Relaxed structures: P6/mmm NbB2(0001) on P-3m1 CaZn2P2(0001)

7 cells of NbB2(0001) on 4 of CaZn2P2(0001), with [1-540] along [11-20]; the film is strained by −2.3% and −2.3% in the plane and +2.6% along its normal. The learned potential PET-MAD placed the film on the substrate, for up to three pairs of terminations. DFT then relaxed up to 6 Å on each side of the interface, with the rest of the substrate held and the rest of the film rigid, and the same atoms of each slab alone.

The interface (56 B, 16 Ca, 28 Nb, 32 P and 32 Zn atoms), relaxed in r2SCAN+rVV10:
164
Lattice="8.0074 0 0 -4.0037 6.9347 0 0 0 51.84" pbc="T T F"
Zn 2 1.157 6.545
Zn 6.004 1.157 6.545
Zn -0.002 4.624 6.545
Zn 4.002 4.624 6.545
P -0.003 2.312 6.901
P 4.001 2.312 6.901
P -2.005 5.779 6.901
P 1.999 5.779 6.901
Ca 4.003 0 8.814
Ca 8.007 0 8.814
Ca 2.001 3.467 8.814
Ca 6.005 3.467 8.814
P 2.002 1.155 10.584
P 6.005 1.155 10.584
P 0 4.622 10.584
P 4.003 4.622 10.584
Zn 0 2.312 11.281
Zn 4.004 2.312 11.281
Zn -2.002 5.779 11.281
Zn 2.002 5.779 11.281
Zn 2.002 1.156 13.089
Zn 6.006 1.156 13.089
Zn 0 4.623 13.089
Zn 4.004 4.623 13.089
P 0 2.312 13.793
P 4.004 2.312 13.793
P -2.002 5.779 13.793
P 2.002 5.779 13.793
Ca 0 0 15.58
Ca 4.004 0 15.58
Ca -2.002 3.467 15.58
Ca 2.002 3.467 15.58
P 2.002 1.156 17.366
P 6.006 1.156 17.366
P 0 4.623 17.366
P 4.004 4.623 17.366
Zn 0 2.312 18.071
Zn 4.004 2.312 18.071
Zn -2.002 5.779 18.071
Zn 2.002 5.779 18.071
Zn 2.002 1.156 19.879
Zn 6.006 1.156 19.879
Zn 0 4.623 19.879
Zn 4.004 4.623 19.879
P 0 2.312 20.583
P 4.004 2.312 20.583
P -2.002 5.779 20.583
P 2.002 5.779 20.583
Ca 0 0 22.37
Ca 4.004 0 22.37
Ca -2.002 3.467 22.37
Ca 2.002 3.467 22.37
P 2.002 1.156 24.157
P 6.006 1.156 24.157
P 0 4.623 24.157
P 4.004 4.623 24.157
Zn 0 2.312 24.861
Zn 4.004 2.312 24.861
Zn -2.002 5.779 24.861
Zn 2.002 5.779 24.861
Zn 2.002 1.156 26.669
Zn 6.006 1.156 26.669
Zn 0 4.623 26.669
Zn 4.004 4.623 26.669
P -1.998 5.777 27.341
P 0.017 2.314 27.377
P 3.995 2.32 27.379
P 2.002 5.761 27.38
Ca -1.993 3.526 29.094
Ca -3.958 6.896 29.096
Ca -0.058 6.917 29.097
Ca 2 3.465 29.304
P 6.01 1.17 30.52
P 1.894 1.15 31.283
P 4.015 4.518 31.306
P 0.065 4.708 31.282
Zn 4.101 1.98 31.437
Zn -2.017 5.752 31.353
Zn -0.339 2.388 31.46
Zn 2.224 6.062 31.45
Nb 3.13 0.209 33.521
Nb 6.033 1.145 33.481
Nb 4.284 6.042 33.542
Nb -1.333 4.122 33.566
Nb 0.948 2.09 33.684
Nb 3.747 3.195 33.686
Nb 1.395 5.069 33.672
B 1.464 0.465 35.202
B -0.26 0.802 35.181
B 4.333 1.47 35.186
B 2.625 1.788 35.235
B -0.838 2.448 35.188
B 5.471 2.791 35.182
B 2.027 3.458 35.238
B 0.297 3.767 35.238
B 4.899 4.458 35.202
B 3.171 4.804 35.234
B -0.272 5.442 35.201
B -1.972 5.765 35.186
B 2.588 6.442 35.185
B 0.879 6.758 35.178
Nb 3.177 0.145 36.933
Nb 6.033 1.139 36.922
Nb 0.89 2.127 36.93
Nb 3.753 3.12 36.927
Nb -1.407 4.116 36.926
Nb 1.454 5.107 36.934
Nb 4.31 6.103 36.938
B 1.457 0.481 38.6
B -0.259 0.811 38.6
B 4.317 1.472 38.6
B 2.601 1.802 38.6
B -0.831 2.462 38.6
B 5.461 2.792 38.6
B 2.029 3.453 38.6
B 0.313 3.783 38.6
B 4.889 4.444 38.6
B 3.173 4.774 38.6
B -0.259 5.434 38.6
B -1.975 5.764 38.6
B 2.601 6.425 38.6
B 0.885 6.755 38.6
Nb 3.173 0.151 40.304
Nb 6.033 1.141 40.304
Nb 0.885 2.132 40.304
Nb 3.745 3.123 40.304
Nb -1.403 4.113 40.304
Nb 1.457 5.104 40.304
Nb 4.317 6.095 40.304
B 1.456 0.479 41.995
B -0.259 0.809 41.995
B 4.316 1.47 41.995
B 2.601 1.8 41.995
B -0.832 2.461 41.995
B 5.461 2.791 41.995
B 2.028 3.451 41.995
B 0.313 3.781 41.995
B 4.888 4.442 41.995
B 3.173 4.772 41.995
B -0.26 5.433 41.995
B -1.975 5.763 41.995
B 2.6 6.423 41.995
B 0.885 6.753 41.995
Nb 3.172 0.147 43.7
Nb 6.032 1.138 43.7
Nb 0.885 2.129 43.7
Nb 3.744 3.119 43.7
Nb -1.403 4.11 43.7
Nb 1.457 5.101 43.7
Nb 4.316 6.091 43.7
B 1.457 0.477 45.371
B -0.259 0.808 45.372
B 4.316 1.467 45.371
B 2.601 1.799 45.372
B -0.831 2.458 45.371
B 5.46 2.79 45.372
B 2.028 3.449 45.371
B 0.313 3.78 45.372
B 4.888 4.439 45.371
B 3.172 4.771 45.372
B -0.259 5.43 45.371
B -1.975 5.762 45.372
B 2.601 6.421 45.371
B 0.885 6.752 45.372

The strained slab of P6/mmm NbB2(0001) alone (56 B and 28 Nb atoms), relaxed in r2SCAN+rVV10:
84
Lattice="8.0074 0 0 -4.0037 6.9347 0 0 0 25.6" pbc="T T F"
Nb 3.166 0.148 6.955
Nb 6.026 1.139 6.955
Nb 0.878 2.13 6.955
Nb 3.738 3.12 6.955
Nb -1.41 4.111 6.955
Nb 1.45 5.102 6.955
Nb 4.31 6.093 6.955
B 1.447 0.481 8.5
B -0.262 0.807 8.5
B 4.306 1.472 8.5
B 2.597 1.798 8.5
B -0.841 2.462 8.5
B 5.457 2.788 8.5
B 2.019 3.453 8.5
B 0.31 3.779 8.5
B 4.878 4.444 8.5
B 3.169 4.769 8.5
B -0.269 5.434 8.5
B -1.978 5.76 8.5
B 2.591 6.425 8.5
B 0.882 6.751 8.5
Nb 3.166 0.149 10.204
Nb 6.026 1.139 10.204
Nb 0.878 2.13 10.204
Nb 3.738 3.121 10.204
Nb -1.41 4.111 10.204
Nb 1.45 5.102 10.204
Nb 4.31 6.093 10.204
B 1.45 0.479 11.892
B -0.266 0.809 11.892
B 4.31 1.47 11.892
B 2.594 1.8 11.892
B -0.838 2.46 11.892
B 5.454 2.79 11.892
B 2.022 3.451 11.892
B 0.306 3.781 11.892
B 4.882 4.441 11.892
B 3.166 4.772 11.892
B -0.266 5.432 11.892
B -1.982 5.762 11.892
B 2.594 6.423 11.892
B 0.878 6.753 11.892
Nb 3.166 0.149 13.595
Nb 6.026 1.139 13.595
Nb 0.878 2.13 13.595
Nb 3.738 3.121 13.595
Nb -1.41 4.111 13.595
Nb 1.45 5.102 13.595
Nb 4.31 6.093 13.595
B 1.449 0.477 15.286
B -0.266 0.807 15.287
B 4.309 1.468 15.286
B 2.594 1.798 15.287
B -0.839 2.459 15.286
B 5.453 2.789 15.287
B 2.021 3.449 15.286
B 0.306 3.779 15.287
B 4.88 4.44 15.286
B 3.166 4.77 15.287
B -0.267 5.431 15.286
B -1.982 5.761 15.287
B 2.593 6.421 15.286
B 0.878 6.751 15.287
Nb 3.165 0.145 16.991
Nb 6.025 1.136 16.991
Nb 0.877 2.127 16.991
Nb 3.737 3.117 16.991
Nb -1.41 4.108 16.991
Nb 1.449 5.099 16.991
Nb 4.309 6.089 16.991
B 1.449 0.475 18.663
B -0.266 0.806 18.663
B 4.309 1.465 18.663
B 2.593 1.797 18.663
B -0.838 2.456 18.663
B 5.453 2.788 18.663
B 2.021 3.447 18.663
B 0.305 3.778 18.663
B 4.881 4.437 18.663
B 3.165 4.769 18.663
B -0.266 5.428 18.663
B -1.982 5.76 18.663
B 2.593 6.419 18.663
B 0.877 6.75 18.663
